Relaxed crystal structures

K3TaTe2Se2 (Fmm2), relaxed in r2SCAN+rVV10:
{"group": "Fmm2", "cell": {"a": 10.787, "b": 12.329, "c": 8.456}, "sites": [["K", "4a", 0, 0, 0], ["K", "8b", 0.25, 0.25, 0.0886], ["Ta", "4a", 0, 0, 0.5143], ["Te", "8c", 0, 0.1791, 0.341], ["Se", "8d", 0.1787, 0, 0.6789]]}

Sc6Te2Se (C2/m), relaxed in r2SCAN+rVV10:
{"group": "C2/m", "cell": {"a": 11.462, "b": 3.846, "c": 9.218, "beta": 93.34}, "sites": [["Sc", "4i", 0.0479, 0, 0.2867], ["Sc", "4i", 0.3564, 0, 0.0602], ["Sc", "4i", 0.3627, 0, 0.4558], ["Te", "4i", 0.2532, 0, 0.7469], ["Se", "2a", 0, 0, 0]]}

La2Te (I4/mmm), relaxed in r2SCAN+rVV10:
{"group": "I4/mmm", "cell": {"a": 4.581, "c": 18.156}, "sites": [["La", "4c", 0, 0.5, 0], ["La", "4e", 0, 0, 0.1791], ["Te", "4e", 0, 0, 0.3617]]}

K3TaTe2Se2 (Pnma), relaxed in r2SCAN+rVV10:
{"group": "Pnma", "cell": {"a": 9.972, "b": 11.839, "c": 9.614}, "sites": [["K", "8d", 0.0527, 0.9388, 0.2058], ["K", "4c", 0.1388, 0.25, 0.3939], ["Ta", "4c", 0.2016, 0.25, 0.9796], ["Te", "8d", 0.3286, 0.0689, 0.0609], ["Se", "4c", 0.9805, 0.25, 0.0736], ["Se", "4c", 0.1905, 0.25, 0.7321]]}

K3TaTe2Se2 (Pnma), relaxed in r2SCAN:
{"group": "Pnma", "cell": {"a": 9.974, "b": 12.274, "c": 9.688}, "sites": [["K", "8d", 0.0542, 0.9347, 0.2097], ["K", "4c", 0.1362, 0.25, 0.392], ["Ta", "4c", 0.201, 0.25, 0.9806], ["Te", "8d", 0.3266, 0.0747, 0.0647], ["Se", "4c", 0.9793, 0.25, 0.0698], ["Se", "4c", 0.1916, 0.25, 0.7342]]}
